Relaxed point defects in Bi2AsS2 (C2/m)

Each is one defect in a periodic cell, named by the atoms that it adds and removes. Nearby atoms may have rearranged, and its site needn't be the most stable one. Unless it was free, the lattice is the bulk crystal's, which may come from another functional.

As in place of one Bi atom (As11Bi19S20, charge -1, atomic moments summing to 0.6 μB), loosely relaxed in r2SCAN+rVV10:
50
Lattice="10.8403 0 -0.0718 5.4202 -10.1429 -0.0359 4.873 0 -11.7264" pbc="T T T"
As 16.935 -8.137 -11.688
As 11.502 -6.103 -11.67
As 16.925 -4.054 -11.692
As 11.522 -2.013 -11.635
As 6.083 -0.007 -11.613
Bi 11.863 -8.127 -9.767
Bi 17.359 -6.096 -9.849
Bi 11.935 -4.07 -9.811
Bi 6.459 -2.029 -9.731
Bi 11.963 0.001 -9.728
S 14.835 -10.132 -9.028
S 14.841 -6.048 -9.022
S 9.414 -4.12 -9.004
S 14.831 -1.963 -8.963
S 9.393 -8.195 -8.927
Bi 9.273 -6.173 -7.182
Bi 14.704 -3.971 -7.219
Bi 14.672 -8.108 -7.125
Bi 9.255 -2.018 -7.104
S 17.247 -8.116 -6.888
S 11.813 -2.003 -6.878
S 11.745 -10.127 -6.825
S 11.817 -6.113 -6.846
S 6.399 -4.028 -6.801
As 4.001 -0.004 -6.707
S 9.33 -8.355 -5.111
S 3.901 -1.806 -5.063
S 9.269 -0.013 -5.062
S 14.699 -6.102 -5.012
S 9.271 -4.04 -4.993
Bi 17.324 -10.14 -4.897
Bi 11.933 -8.149 -4.768
Bi 11.806 -4.061 -4.755
Bi 6.393 -6.086 -4.711
Bi 6.507 -1.999 -4.713
S 11.678 -6.093 -2.894
S 11.741 -2.02 -2.884
S 11.76 -10.135 -2.831
S 6.32 -8.114 -2.837
S 6.257 -4.022 -2.846
Bi 14.655 -8.116 -2.094
Bi 9.235 -10.139 -2.017
Bi 9.181 -6.093 -2.001
Bi 3.753 -4.026 -1.957
Bi 9.242 -2.019 -2.048
As 15.064 -10.138 -0.213
As 9.644 -4.044 -0.172
As 9.653 -8.118 -0.145
As 4.219 -6.091 -0.144
As 4.234 -2.01 -0.094
